Relaxed point defects in Nd2MgZrO6 (P21/c)

Each is one defect in a periodic cell, named by the atoms that it adds and removes. Nearby atoms may have rearranged, and its site needn't be the most stable one. Unless it was free, the lattice is the bulk crystal's, which may come from another functional.

Mg in place of one Zr atom (Mg9Nd16O48Zr7, charge -1, atomic moments summing to 0.9 μB), loosely relaxed in r2SCAN:
80
Lattice="-11.1418 0 -0.0514 -5.5366 5.787 7.9847 5.5366 5.787 -7.9847" pbc="T T T"
Nd -2.833 5.462 -5.952
O -5.086 5.949 -6.047
O 0.621 6.01 -5.995
Nd 2.944 5.474 -5.895
O -1.119 4.059 -4.47
O -1.694 6.947 -4.466
O -6.715 4.053 -4.432
O -7.272 6.948 -4.429
Mg -2.796 2.902 -4.015
Mg -5.589 5.787 -4.03
Zr -0.016 5.786 -4.007
Mg 2.761 8.671 -3.997
O -3.903 4.627 -3.635
O -4.46 7.519 -3.633
O 1.661 4.624 -3.547
O 1.084 7.514 -3.543
Nd -5.471 3.319 -2.114
Nd -8.344 6.109 -2.113
Nd -2.978 6.1 -2.114
Nd -5.483 8.963 -2.078
O -7.751 2.667 -2.032
O -2.187 2.654 -2.009
Nd 0.083 3.238 -1.977
O -6.094 5.621 -2.017
O -0.654 5.561 -2.019
O -7.763 8.466 -2.036
O -2.197 8.453 -2.018
Nd 0.083 8.987 -1.999
O -10.027 1.721 -0.495
O -4.483 1.765 -0.485
O -9.452 4.622 -0.541
O -3.874 4.629 -0.48
O -10.021 7.521 -0.507
O -4.462 7.525 -0.477
O -9.483 10.391 -0.521
O -3.919 10.375 -0.52
Zr -8.356 2.891 -0.04
Zr -2.785 2.894 -0.014
Mg -5.558 5.79 -0.017
Mg 0.004 5.799 -0.016
Zr -8.356 8.681 -0.04
Zr -2.786 8.679 -0.015
Mg -5.574 11.56 -0.013
O -1.699 1.155 0.45
O -6.688 4.063 0.416
O -7.232 6.967 0.44
O -6.691 9.838 0.427
O -1.11 9.834 0.449
O -7.26 1.161 0.463
O -1.086 4.019 0.455
O -1.651 6.985 0.492
Nd -5.653 2.546 1.948
Nd -11.243 2.467 2.035
O -8.962 3.118 1.951
O -3.384 3.132 1.982
Nd -8.268 5.465 1.967
Nd -2.664 5.459 1.984
O -10.542 6.038 1.955
O -4.939 6.027 1.984
Nd -11.227 8.395 1.999
Nd -5.655 8.371 1.97
O -8.949 8.894 1.957
O -3.373 8.906 1.989
O -12.243 4.067 3.493
O -6.664 4.068 3.481
O -12.814 6.926 3.524
O -7.227 6.946 3.514
Mg -8.333 2.909 3.951
Zr -11.123 5.786 3.953
Zr -5.556 5.786 3.977
Mg -2.775 8.662 4.004
O -9.435 4.644 4.38
O -3.881 4.628 4.442
O -10.008 7.507 4.411
O -4.442 7.502 4.475
O -11.708 5.535 5.949
Nd -13.98 6.108 5.943
O -6.169 5.544 5.972
Nd -8.443 6.111 5.967
Mg -5.552 5.781 7.972

Zr in place of one O atom (Mg8Nd16O47Zr9, charge +2, atomic moments summing to 1.5 μB), loosely relaxed in r2SCAN:
80
Lattice="-11.1418 0 -0.0514 -5.5366 5.787 7.9847 5.5366 5.787 -7.9847" pbc="T T T"
Zr -4.986 4.487 -6.011
Nd 2.859 5.511 -5.985
Nd -2.325 5.583 -6.009
O 0.529 6.05 -6.016
O -6.599 4.107 -4.61
O -7.273 7.011 -4.476
O -1.04 4.094 -4.443
O -1.593 7.026 -4.382
Mg -8.366 2.914 -4.042
Mg -2.78 2.917 -4.033
Zr 0.089 5.834 -3.974
Mg -8.376 8.688 -4.012
Mg -2.783 8.699 -3.984
Zr -5.628 6.039 -3.833
O -3.976 4.67 -3.713
O 1.754 4.676 -3.59
O 1.158 7.523 -3.465
O -4.419 7.578 -3.442
O -7.748 2.661 -2.079
O -2.222 2.726 -2.062
Nd -5.478 3.207 -2.126
Nd 0.065 3.215 -2.068
O -6.241 5.539 -1.963
O -0.547 5.56 -2.014
Nd -8.499 6.133 -1.97
Nd -2.806 6.094 -2.003
O -2.139 8.447 -1.972
O -7.839 8.517 -1.974
Nd 0.102 8.995 -1.955
Nd -5.562 9.041 -1.923
O -4.463 1.744 -0.567
O -10.034 1.762 -0.552
O -9.488 4.59 -0.535
O -3.93 4.622 -0.515
O -3.88 10.438 -0.484
O -10.081 7.507 -0.385
O -4.495 7.589 -0.401
O -9.545 10.47 -0.28
Mg -0.095 0.187 -0.224
Mg -5.513 0.062 -0.074
Zr -8.346 2.915 -0.069
Zr -2.818 2.894 -0.063
Mg -0.011 5.655 -0.05
Zr -2.829 8.74 -0.052
Mg -5.589 5.783 -0.015
Zr -8.377 8.692 0.025
O -7.161 1.239 0.361
O -1.73 1.167 0.371
O -1.133 4.011 0.392
O -6.73 4.103 0.444
O -1.807 6.816 0.351
O -6.632 9.838 0.39
O -7.276 6.98 0.45
O -1.048 9.857 0.521
Nd -11.608 7.858 1.816
Nd -11.209 2.629 1.895
O -8.927 3.072 1.948
O -10.598 5.787 1.937
Nd -5.663 2.655 1.958
O -3.388 3.083 1.966
Nd -8.254 5.445 1.989
Nd -2.763 5.359 2.01
O -4.99 5.977 1.968
Nd -5.605 8.341 1.973
O -3.277 8.882 1.985
O -8.829 8.993 2.024
O -12.257 4.013 3.514
O -6.698 4.098 3.5
O -12.858 6.851 3.533
O -7.224 6.965 3.528
Zr -11.123 5.691 3.991
Zr -5.565 5.795 3.967
O -9.453 4.6 4.431
O -3.895 4.626 4.445
O -10.012 7.447 4.354
O -4.44 7.52 4.406
O -6.17 5.546 5.938
Nd -13.991 6.122 5.937
Nd -8.44 6.156 5.903
O -11.727 5.56 5.964

Zr in place of one O atom (Mg8Nd16O47Zr9, charge +4), loosely relaxed in r2SCAN:
80
Lattice="-11.1418 0 -0.0514 -5.5366 5.787 7.9847 5.5366 5.787 -7.9847" pbc="T T T"
Nd -2.299 5.618 -5.981
Nd 2.759 5.568 -5.959
O 0.449 6.034 -6.01
O -6.455 4.214 -4.815
O -1.091 4.101 -4.455
O -7.229 6.978 -4.459
O -1.6 7.029 -4.355
Mg -2.817 2.919 -4.041
Zr 0.066 5.843 -3.96
Mg -8.385 8.682 -4.002
Mg -2.781 8.687 -3.981
Zr -5.591 6.004 -3.762
O -3.954 4.706 -3.651
O 1.765 4.688 -3.629
O 1.165 7.508 -3.469
O -4.432 7.572 -3.454
O -7.705 2.68 -2.119
Nd -5.435 3.178 -2.054
Nd 0.063 3.23 -2.112
O -2.213 2.68 -2.046
O -0.531 5.566 -2.004
Nd -8.516 6.129 -1.977
Nd -2.787 6.088 -1.973
O -2.154 8.442 -1.955
Nd 0.082 8.986 -1.988
O -6.24 5.564 -1.949
O -7.864 8.542 -1.943
Nd -5.539 9.02 -1.906
O -10 1.775 -0.654
O -4.415 1.701 -0.531
O -9.478 4.592 -0.544
O -3.909 4.594 -0.482
O -3.886 10.417 -0.457
Mg -0.122 0.329 -0.403
O -10.091 7.525 -0.356
O -4.484 7.575 -0.371
O -9.598 10.557 -0.203
Mg -5.525 0.052 -0.061
Zr -8.341 2.916 -0.09
Mg -0.005 5.631 -0.051
Zr -2.774 2.882 -0.044
Mg -5.573 5.777 0.005
Zr -8.339 8.657 0.03
Zr -2.829 8.714 -0.02
O -7.168 1.231 0.345
O -1.127 4.019 0.414
O -6.714 4.095 0.413
O -1.756 6.845 0.402
O -1.602 1.196 0.513
O -7.278 7 0.472
O -6.691 9.842 0.462
O -1.025 9.904 0.472
Zr -10.603 10.314 1.682
O -8.905 3.029 1.927
Nd -11.455 7.77 1.866
Nd -11.206 2.677 1.961
Nd -5.658 2.663 1.952
O -3.373 3.043 1.98
Nd -2.778 5.347 2.01
Nd -8.239 5.406 1.988
O -10.591 5.698 1.955
O -4.999 5.964 1.963
Nd -5.57 8.348 2.009
O -3.247 8.931 1.997
O -9.094 9.021 2.013
O -12.291 4.014 3.547
O -6.711 4.094 3.482
O -12.837 6.855 3.517
O -7.241 6.979 3.493
Zr -5.582 5.792 3.948
Zr -11.14 5.651 4.028
Mg -2.764 8.687 3.972
O -10.046 7.438 4.345
O -9.472 4.563 4.435
O -4.449 7.528 4.365
O -3.917 4.632 4.459
O -6.241 5.518 5.892
Nd -13.968 6.142 5.898
Nd -8.49 6.127 5.879
O -11.712 5.54 5.992

Zr in place of one O atom (Mg8Nd16O47Zr9, charge +6), loosely relaxed in r2SCAN:
80
Lattice="-11.1418 0 -0.0514 -5.5366 5.787 7.9847 5.5366 5.787 -7.9847" pbc="T T T"
Nd -2.193 5.611 -6.003
Nd 2.63 5.636 -6.019
O 0.348 6.056 -5.991
O -4.622 6.325 -5.734
O -5.875 4.124 -4.568
O -7.257 6.963 -4.466
O -1.138 4.085 -4.375
O -1.659 6.954 -4.231
Mg -8.377 8.676 -3.981
Zr 0.06 5.857 -3.895
Mg -2.794 8.626 -3.942
Zr -5.681 6.058 -3.81
O 1.759 4.681 -3.61
O 1.18 7.507 -3.49
O -4.322 7.369 -3.189
O -2.197 2.589 -2.087
O -7.831 2.675 -2.097
Nd 0.045 3.27 -2.068
Nd -5.594 3.062 -2.01
O -6.243 5.483 -1.998
Nd 0.127 8.959 -1.96
O -0.42 5.651 -1.926
Nd -8.519 6.069 -1.933
O -7.833 8.483 -1.931
Nd -2.672 6.2 -1.788
O -2.122 8.495 -1.841
Nd -5.48 8.958 -1.79
O -3.95 4.55 -0.662
O -10.068 1.796 -0.589
Mg -0.201 0.385 -0.484
O -4.413 1.659 -0.521
O -9.454 4.616 -0.419
O -3.867 10.428 -0.337
O -9.591 10.518 -0.323
O -10.089 7.591 -0.212
O -4.424 7.556 -0.239
Mg -5.535 0.034 -0.068
Zr -2.81 2.891 -0.104
Zr -8.372 2.875 -0.043
Mg -11.116 5.706 -0.013
Mg -5.561 5.72 -0.022
Zr -8.282 8.613 0.032
Zr -2.777 8.729 0.098
O -7.179 1.2 0.272
O -1.166 4.07 0.31
O -6.693 4.031 0.369
O -7.246 6.95 0.432
O -1.612 1.212 0.526
O -1.718 6.884 0.492
O -6.631 9.791 0.478
O -1.064 9.937 0.616
Zr -10.524 10.38 1.525
Nd -11.219 2.754 1.84
O -3.354 3.04 1.936
Nd -8.238 5.356 1.945
Nd -5.624 2.7 1.967
O -8.893 3.027 1.963
O -10.609 5.675 2.003
O -4.977 5.871 1.96
Nd -5.531 8.281 2.039
Nd -2.74 5.348 2.059
Nd -11.411 7.78 2.102
O -3.185 8.975 2.11
O -9.041 9.135 2.063
O -7.202 6.909 3.385
O -12.306 3.981 3.511
O -6.735 4.046 3.489
O -12.845 6.832 3.61
Zr -5.59 5.72 3.95
Mg -8.231 8.474 3.903
Mg -2.901 8.625 4.047
Zr -11.139 5.557 4.057
O -10.018 7.396 4.324
O -4.527 7.5 4.385
O -9.527 4.431 4.528
O -3.903 4.603 4.459
O -6.285 5.439 5.879
Nd -8.524 6.039 5.915
Nd -13.968 6.101 5.92
O -11.707 5.5 6.015

Zr in place of one O atom (Mg8Nd16O47Zr9, charge -2), loosely relaxed in r2SCAN:
80
Lattice="-11.1418 0 -0.0514 -5.5366 5.787 7.9847 5.5366 5.787 -7.9847" pbc="T T T"
O -4.901 6.116 -6.163
Nd -2.713 5.353 -6.104
Nd 2.821 5.413 -5.996
O 0.575 6.075 -6.026
O -6.678 4.04 -4.522
O -1.818 6.854 -4.528
O -1.075 4.045 -4.431
Zr -5.504 5.77 -4.204
Zr -0.059 5.858 -4.04
Mg -2.796 8.651 -3.996
O 0.62 7.778 -3.87
O -3.857 4.545 -3.675
O 1.651 4.679 -3.627
O -4.318 7.39 -3.453
Zr -6.49 7.943 -3.031
O -8.598 8.19 -2.267
Nd -5.486 3.226 -2.181
O -7.82 2.81 -2.07
Nd 0.05 3.246 -2.075
O -6.123 5.694 -2.104
Nd -2.918 6.065 -2.071
O -2.199 2.705 -2.034
O -0.544 5.668 -2.019
Nd -8.408 5.83 -1.936
O -2.157 8.438 -1.949
Nd 0.209 8.922 -1.853
Nd -4.999 9.284 -1.553
O -10.039 1.709 -0.608
O -4.492 1.774 -0.556
O -4.02 4.542 -0.647
O -9.653 4.499 -0.48
O -9.313 10.408 -0.525
O -4.215 7.326 -0.302
Zr -8.147 8.636 -0.258
O -3.569 10.628 -0.265
O -9.999 7.478 -0.229
Mg -5.55 5.781 -0.052
Mg -5.535 0.135 0.018
Zr -8.405 2.88 -0.04
Zr -2.864 2.928 -0.026
Mg -0.023 5.777 0.033
Zr -2.604 8.64 0.08
O -6.806 4.143 0.335
O -7.263 1.188 0.389
O -1.275 4.169 0.394
O -7.174 6.931 0.447
O -6.498 9.841 0.4
O -1.663 1.258 0.501
O -0.927 9.782 0.52
O -1.521 7.001 0.62
Nd -11.219 2.659 1.786
Nd -5.814 2.6 1.939
O -3.585 3.226 1.878
O -8.752 8.834 1.885
O -8.901 3.113 1.959
Nd -8.281 5.498 2.015
Nd -2.724 5.535 2.014
O -10.596 5.767 2.025
O -5.015 5.96 2.013
Nd -11.006 8.215 2.01
Nd -5.647 8.308 2.013
O -3.372 8.889 2.012
O -12.547 4 3.393
O -6.766 4.131 3.437
O -12.835 6.844 3.637
O -7.217 6.963 3.572
Mg -3.203 2.951 3.805
Mg -8.301 8.664 3.927
Zr -11.191 5.497 4.027
Zr -5.593 5.739 4.015
Mg -2.75 8.672 3.956
O -10.022 7.466 4.292
O -9.313 4.675 4.437
O -4.473 7.533 4.397
O -3.908 4.695 4.466
Nd -13.948 6.174 5.891
Nd -8.406 6.197 5.936
O -6.156 5.498 6.014
O -11.626 5.722 6.038
Mg -16.646 5.78 7.914

Zr in place of one O atom (Mg8Nd16O47Zr9, charge -4), loosely relaxed in r2SCAN:
80
Lattice="-11.1418 0 -0.0514 -5.5366 5.787 7.9847 5.5366 5.787 -7.9847" pbc="T T T"
Mg -0.117 5.757 -7.958
O 0.568 6.046 -6.006
Nd 2.928 5.598 -5.842
Nd -2.516 5.398 -5.691
O -6.527 4.026 -4.551
O -1.546 7.187 -4.358
O -0.964 3.919 -4.329
O -7.239 6.991 -4.29
Zr -5.441 5.809 -4.115
Mg -8.357 2.9 -4.029
Zr 0.008 5.823 -4.016
O 1.756 4.688 -3.554
O -4.355 7.517 -3.552
O 1.169 7.513 -3.562
O -3.734 4.61 -3.386
O -7.68 2.623 -2.071
Nd 0.09 3.31 -2.106
O -2.144 2.534 -1.979
Nd -5.44 3.287 -2.029
O -6.08 5.584 -1.999
O -0.633 5.593 -2.027
Nd -8.34 6.228 -2.05
O -7.83 8.633 -2.002
Nd 0.108 8.956 -2.049
Nd -2.887 6.214 -1.902
O -2.152 8.537 -1.918
Nd -5.502 8.932 -1.931
O -9.803 10.452 -0.76
O -10.035 1.804 -0.651
O -9.421 4.569 -0.603
O -9.943 7.331 -0.636
Mg -0.216 0.387 -0.41
O -4.467 1.736 -0.441
O -3.891 4.652 -0.412
O -4.38 7.544 -0.394
O -4.117 10.279 -0.429
Zr -8.341 2.845 -0.082
Mg -11.093 5.728 -0.105
Zr -2.767 2.928 -0.049
Mg -5.55 5.832 -0.048
Zr -8.592 8.813 0.055
Zr -2.583 8.769 0.127
O -1.516 10.525 0.213
O -6.663 4.057 0.344
O -7.223 7.028 0.348
O -1.109 4.083 0.365
O -7.236 1.181 0.47
O -1.691 6.856 0.498
O -6.836 9.898 0.53
O -1.624 1.416 0.596
Zr -10.761 10.206 1.384
Nd -8.184 5.469 1.837
Nd -11.185 2.63 1.938
Nd -5.673 2.582 1.945
O -8.882 3.096 1.909
O -10.448 5.576 1.913
O -4.981 6.032 1.921
Nd -5.635 8.385 1.868
O -3.402 3.106 1.98
Nd -2.755 5.405 1.998
O -9.053 8.806 2.125
O -3.321 8.951 2.056
Nd -11.271 7.783 2.267
O -7.2 7.008 3.335
O -6.717 4.159 3.39
O -12.316 4.017 3.454
O -12.988 6.771 3.665
Zr -5.604 5.853 3.925
Mg -13.912 2.91 3.962
Mg -8.308 2.951 3.974
Zr -11.134 5.643 3.977
Mg -8.309 8.58 4.041
O -3.941 4.641 4.342
O -4.445 7.526 4.426
O -9.455 4.523 4.518
O -9.974 7.392 4.551
O -6.321 5.636 5.796
Nd -13.958 6.051 5.853
O -11.723 5.489 6.011
Nd -8.589 5.963 6.111

Zr in place of one O atom (Mg8Nd16O47Zr9, charge +3, atomic moments summing to 0.8 μB), loosely relaxed in r2SCAN:
80
Lattice="-11.1418 0 -0.0514 -5.5366 5.787 7.9847 5.5366 5.787 -7.9847" pbc="T T T"
Nd -2.32 5.631 -5.979
O 0.481 6.036 -6.008
Nd 2.789 5.544 -5.937
O -6.516 4.107 -4.688
O -1.084 4.108 -4.45
O -7.238 6.968 -4.446
O -1.589 7.045 -4.37
Mg -8.357 2.915 -4.048
Mg -2.814 2.93 -4.038
Zr 0.065 5.849 -3.959
Mg -8.379 8.676 -4.012
Mg -2.78 8.688 -3.984
Zr -5.583 5.954 -3.822
O -3.929 4.679 -3.587
O 1.75 4.686 -3.61
O -4.423 7.549 -3.463
O 1.167 7.514 -3.474
O -7.722 2.672 -2.101
Nd -5.451 3.194 -2.072
Nd 0.071 3.25 -2.099
O -2.197 2.67 -2.044
O -6.236 5.539 -1.953
O -0.542 5.581 -1.999
Nd -8.486 6.129 -1.981
Nd -2.81 6.096 -1.966
O -7.849 8.533 -1.959
O -2.148 8.454 -1.953
Nd 0.103 8.993 -1.983
Nd -5.538 8.994 -1.933
O -10.005 1.777 -0.646
O -4.416 1.708 -0.535
O -9.471 4.603 -0.531
O -3.9 4.601 -0.46
O -3.897 10.411 -0.47
Mg -0.114 0.316 -0.404
O -10.077 7.522 -0.376
O -4.48 7.569 -0.386
O -9.606 10.488 -0.345
Mg -5.523 0.044 -0.06
Zr -8.341 2.915 -0.086
Zr -2.77 2.881 -0.046
Mg 0.001 5.675 -0.03
Mg -5.579 5.778 -0.005
Zr -8.357 8.672 0.015
Zr -2.832 8.718 -0.024
O -7.16 1.235 0.355
O -1.116 4.023 0.412
O -6.713 4.093 0.419
O -1.754 6.871 0.42
O -1.609 1.193 0.503
O -7.277 7.001 0.459
O -6.693 9.852 0.458
O -1.065 9.938 0.498
Zr -10.588 10.324 1.661
O -8.912 3.039 1.928
Nd -11.505 7.847 1.946
Nd -11.201 2.634 1.953
Nd -5.651 2.66 1.951
O -3.366 3.047 1.98
Nd -2.772 5.35 2.001
Nd -8.252 5.419 1.975
O -10.591 5.749 1.965
O -4.996 5.977 1.958
Nd -5.587 8.358 2
O -3.265 8.917 1.998
O -9.049 9.049 2.011
O -12.273 3.995 3.541
O -6.713 4.104 3.468
O -7.244 6.986 3.48
O -12.864 6.829 3.552
Zr -5.586 5.801 3.944
Zr -11.135 5.642 4.013
O -10.045 7.435 4.348
O -9.467 4.56 4.431
O -3.917 4.631 4.436
O -4.457 7.535 4.375
O -6.251 5.524 5.885
Nd -13.965 6.128 5.888
Nd -8.5 6.129 5.882
O -11.709 5.528 5.985

Zr in place of one O atom (Mg8Nd16O47Zr9, charge +1, atomic moments summing to 0.8 μB), loosely relaxed in r2SCAN:
80
Lattice="-11.1418 0 -0.0514 -5.5366 5.787 7.9847 5.5366 5.787 -7.9847" pbc="T T T"
Zr -4.948 4.387 -5.97
Nd 2.927 5.483 -6.003
Nd -2.329 5.57 -6.016
O 0.562 6.06 -6.02
O -6.607 4.056 -4.573
O -1.014 4.091 -4.436
O -7.311 7.007 -4.425
O -1.59 7.028 -4.398
Mg -8.385 2.916 -4.01
Mg -2.754 2.909 -4.009
Zr 0.098 5.834 -3.994
Mg -8.377 8.697 -4.008
Zr -5.626 6.011 -3.894
O -3.978 4.61 -3.674
O 1.755 4.672 -3.586
O 1.145 7.538 -3.473
O -4.418 7.566 -3.487
O -7.77 2.673 -2.06
Nd -5.482 3.218 -2.123
O -2.197 2.725 -2.05
Nd 0.076 3.225 -2.043
O -6.236 5.543 -1.984
O -0.547 5.561 -2.026
Nd -8.48 6.145 -1.992
Nd -2.816 6.093 -2.02
O -7.845 8.529 -1.975
O -2.14 8.468 -2.003
Nd -5.573 9.048 -1.963
Nd 0.109 9.004 -1.957
O -10.042 1.761 -0.513
O -4.475 1.764 -0.547
O -9.482 4.608 -0.529
O -3.949 4.61 -0.538
O -3.892 10.446 -0.495
O -10.078 7.51 -0.416
O -4.529 7.601 -0.426
O -9.532 10.462 -0.255
Mg -0.094 0.16 -0.166
Mg -5.508 0.061 -0.07
Zr -8.353 2.923 -0.059
Zr -2.819 2.904 -0.063
Mg -0.012 5.681 -0.054
Zr -2.843 8.741 -0.097
Mg -5.59 5.788 -0.027
Zr -8.38 8.685 0.031
O -1.767 1.159 0.331
O -1.893 6.762 0.256
O -7.162 1.247 0.363
O -1.122 4.011 0.396
O -7.276 6.969 0.448
O -6.618 9.84 0.369
O -6.734 4.108 0.454
O -1.055 9.863 0.505
Nd -11.807 7.893 1.793
Nd -11.219 2.614 1.9
O -10.626 5.855 1.936
Nd -5.652 2.65 1.956
O -8.942 3.091 1.954
O -3.376 3.102 1.97
Nd -2.744 5.366 2.017
Nd -8.277 5.46 1.99
O -4.972 5.99 1.968
Nd -5.609 8.347 1.954
O -3.239 8.827 1.976
O -8.716 8.992 2.038
O -12.237 4.017 3.525
O -6.694 4.107 3.491
O -7.214 6.961 3.524
O -12.9 6.826 3.626
Mg -8.321 2.918 3.985
Zr -11.108 5.74 3.982
Zr -5.557 5.799 3.97
O -9.447 4.614 4.42
O -9.96 7.436 4.417
O -4.451 7.53 4.421
O -3.893 4.624 4.454
Nd -13.977 6.123 5.937
Nd -8.425 6.154 5.929
O -11.718 5.569 5.965
O -6.143 5.557 5.951

Zr in place of one O atom (Mg8Nd16O47Zr9, charge +5, atomic moments summing to 0.4 μB), loosely relaxed in r2SCAN:
80
Lattice="-11.1418 0 -0.0514 -5.5366 5.787 7.9847 5.5366 5.787 -7.9847" pbc="T T T"
O 0.432 6.005 -5.964
Nd -2.222 5.604 -5.95
Nd 2.726 5.557 -5.924
O -4.608 6.304 -5.781
O -6.243 4.218 -4.825
O -1.109 4.082 -4.369
O -7.227 6.944 -4.372
O -1.571 7.037 -4.321
Mg -8.382 8.667 -3.962
Mg -2.774 8.65 -3.951
Zr 0.074 5.866 -3.891
Zr -5.602 5.983 -3.81
O 1.777 4.68 -3.603
O 1.201 7.486 -3.413
O -4.355 7.454 -3.301
O -7.753 2.676 -2.103
Nd 0.056 3.275 -2.07
O -2.185 2.58 -2.021
O -6.155 5.492 -1.97
Nd -5.5 3.095 -1.927
O -0.512 5.609 -1.943
Nd -8.445 6.085 -1.948
O -2.156 8.44 -1.902
O -7.835 8.51 -1.916
Nd -5.504 8.963 -1.86
Nd 0.088 8.964 -1.935
Nd -2.777 6.125 -1.834
O -10.004 1.783 -0.647
Mg -0.183 0.428 -0.532
O -4.38 1.64 -0.467
O -9.446 4.617 -0.472
O -3.884 4.543 -0.434
O -3.893 10.384 -0.382
O -9.608 10.524 -0.368
O -4.463 7.531 -0.308
O -10.091 7.567 -0.248
Zr -8.349 2.888 -0.06
Mg -5.525 0.009 -0.023
Zr -2.749 2.839 -0.016
Mg -11.126 5.685 -0.039
Mg -5.552 5.74 0.021
Zr -8.302 8.615 0.041
Zr -2.81 8.691 0.033
O -7.146 1.221 0.348
O -6.678 4.045 0.377
O -1.102 4.008 0.373
O -7.263 6.952 0.438
O -1.046 9.83 0.44
O -1.745 6.84 0.479
O -6.672 9.807 0.508
O -1.542 1.157 0.609
Zr -10.585 10.377 1.452
O -8.889 3.06 1.945
Nd -11.186 2.73 1.951
Nd -5.639 2.658 1.965
O -3.335 2.992 2.009
Nd -2.782 5.318 2.037
Nd -8.25 5.379 1.96
O -10.615 5.705 2.006
O -4.992 5.937 1.979
Nd -11.487 7.812 2.022
O -9.125 9.13 2.038
Nd -5.536 8.322 2.055
O -3.185 8.925 2.069
O -7.239 6.953 3.427
O -6.731 4.079 3.463
O -12.3 3.991 3.573
O -12.861 6.822 3.58
Zr -5.605 5.753 3.955
Mg -8.291 8.566 3.952
Mg -2.843 8.64 4.038
Zr -11.147 5.601 4.061
O -10.058 7.437 4.358
O -4.506 7.519 4.387
O -9.509 4.484 4.478
O -3.927 4.614 4.463
O -6.32 5.455 5.87
Nd -13.956 6.111 5.898
Nd -8.548 6.054 5.918
O -11.689 5.52 6.03

Zr in place of one O atom (Mg8Nd16O47Zr9, charge -1, atomic moments summing to 0.8 μB), loosely relaxed in r2SCAN:
80
Lattice="-11.1418 0 -0.0514 -5.5366 5.787 7.9847 5.5366 5.787 -7.9847" pbc="T T T"
O -4.911 6.083 -6.152
Nd -2.691 5.359 -6.102
Nd 2.791 5.427 -6.01
O 0.549 6.074 -6.028
O -6.685 4.03 -4.52
O -1.822 6.863 -4.517
O -1.09 4.05 -4.437
Zr -5.516 5.729 -4.22
Zr -0.079 5.857 -4.034
Mg -2.8 8.664 -4
O 0.659 7.757 -3.855
O -3.884 4.542 -3.665
O 1.647 4.698 -3.631
O -4.342 7.404 -3.515
Zr -6.437 7.993 -3.051
Nd -5.489 3.205 -2.158
O -8.513 8.117 -2.242
O -7.834 2.834 -2.066
Nd 0.045 3.242 -2.07
O -6.129 5.699 -2.111
Nd -2.943 6.087 -2.083
O -2.2 2.696 -2.037
O -0.564 5.662 -2.019
Nd -8.41 5.781 -1.941
O -2.158 8.442 -1.95
Nd 0.205 8.923 -1.867
Nd -5.02 9.3 -1.526
O -10.045 1.717 -0.591
O -4.014 4.546 -0.642
O -4.488 1.775 -0.542
O -9.648 4.508 -0.466
O -9.306 10.403 -0.535
O -4.229 7.344 -0.302
O -3.579 10.62 -0.263
O -10.019 7.494 -0.241
Zr -8.164 8.636 -0.238
Mg -11.107 11.556 -0.072
Mg -5.548 0.149 0.015
Zr -8.406 2.878 -0.032
Zr -2.859 2.93 -0.034
Mg -5.543 5.783 -0.049
Mg -0.029 5.779 0.03
Zr -2.598 8.634 0.083
O -6.803 4.143 0.319
O -7.266 1.195 0.395
O -1.264 4.157 0.402
O -7.178 6.933 0.419
O -6.504 9.845 0.418
O -1.662 1.247 0.477
O -0.928 9.777 0.502
O -1.538 6.989 0.618
Nd -11.215 2.647 1.76
Nd -5.801 2.609 1.943
O -3.552 3.209 1.894
O -8.754 8.836 1.882
O -8.909 3.127 1.956
Nd -8.277 5.501 1.998
Nd -2.715 5.522 2.023
O -10.59 5.799 2.028
O -5.007 5.953 2.01
Nd -11.007 8.225 1.989
Nd -5.645 8.304 2.028
O -3.375 8.898 2.01
O -12.462 3.98 3.409
O -6.767 4.133 3.44
O -12.84 6.851 3.636
O -7.218 6.954 3.572
Mg -3.179 2.938 3.819
Mg -8.307 8.661 3.93
Zr -11.179 5.56 4.031
Zr -5.587 5.738 4.01
Mg -2.758 8.676 3.953
O -10.026 7.46 4.303
O -4.475 7.535 4.399
O -9.357 4.657 4.463
O -3.891 4.689 4.452
Nd -13.963 6.186 5.89
Nd -8.38 6.184 5.948
O -6.136 5.501 6.011
O -11.648 5.743 6.039

Zr in place of one O atom (Mg8Nd16O47Zr9, charge -3, atomic moments summing to 0.7 μB), loosely relaxed in r2SCAN:
80
Lattice="-11.1418 0 -0.0514 -5.5366 5.787 7.9847 5.5366 5.787 -7.9847" pbc="T T T"
O 0.509 6.054 -5.997
Nd -2.563 5.504 -5.879
Nd 2.873 5.634 -5.887
O -6.574 4.009 -4.529
O -1.047 4.045 -4.408
O -1.631 7.037 -4.376
O -7.299 6.956 -4.283
Mg -8.346 2.906 -4.059
Zr -5.485 5.82 -4.123
Zr 0.02 5.836 -3.976
Mg -8.387 8.69 -4.013
Mg -2.76 8.697 -3.981
O 1.718 4.691 -3.557
O 1.114 7.545 -3.554
O -4.384 7.529 -3.532
O -3.804 4.616 -3.436
O -7.682 2.65 -2.083
Nd -5.423 3.269 -2.064
Nd 0.07 3.288 -2.093
Nd -8.326 6.168 -2.074
O -2.166 2.575 -1.999
O -6.09 5.585 -1.994
O -0.634 5.576 -2.02
O -7.823 8.584 -1.985
Nd 0.125 9.024 -2.012
Nd -2.906 6.2 -1.924
O -2.112 8.508 -1.923
Nd -5.461 8.955 -1.916
O -10.009 1.811 -0.646
O -9.435 4.562 -0.612
O -9.927 7.329 -0.631
O -4.452 1.721 -0.451
O -4.077 10.303 -0.451
O -9.679 10.431 -0.523
O -3.9 4.643 -0.432
O -4.377 7.541 -0.378
Mg -0.174 0.411 -0.326
Zr -8.323 2.885 -0.109
Zr -2.776 2.934 -0.052
Mg -11.101 5.716 -0.106
Mg -5.544 5.825 -0.038
Zr -8.508 8.675 0.028
Mg -5.62 11.546 -0.005
Zr -2.553 8.753 0.147
O -1.512 10.545 0.17
O -7.238 1.167 0.402
O -6.658 4.069 0.364
O -1.111 4.079 0.357
O -7.244 6.999 0.379
O -1.692 6.826 0.501
O -6.815 9.872 0.488
O -1.605 1.442 0.608
Zr -10.939 10.135 1.427
Nd -5.674 2.589 1.942
Nd -11.155 2.692 1.932
O -8.821 3.036 1.917
Nd -8.184 5.419 1.916
O -10.435 5.48 1.91
O -4.982 6.025 1.936
Nd -5.609 8.404 1.895
O -3.427 3.102 1.984
Nd -2.743 5.404 2.001
O -9.024 8.995 2.041
O -3.373 8.999 2.045
Nd -11.26 7.731 2.262
O -7.205 7.017 3.377
O -12.334 3.998 3.451
O -6.673 4.109 3.467
O -13.004 6.769 3.686
Zr -5.578 5.866 3.932
Zr -11.141 5.61 3.98
Mg -8.324 8.646 3.998
O -3.93 4.648 4.413
O -4.473 7.578 4.378
O -9.403 4.535 4.491
O -9.97 7.399 4.495
O -6.211 5.669 5.848
Nd -13.929 6.076 5.879
O -11.725 5.488 6.016
Nd -8.528 5.972 6.079
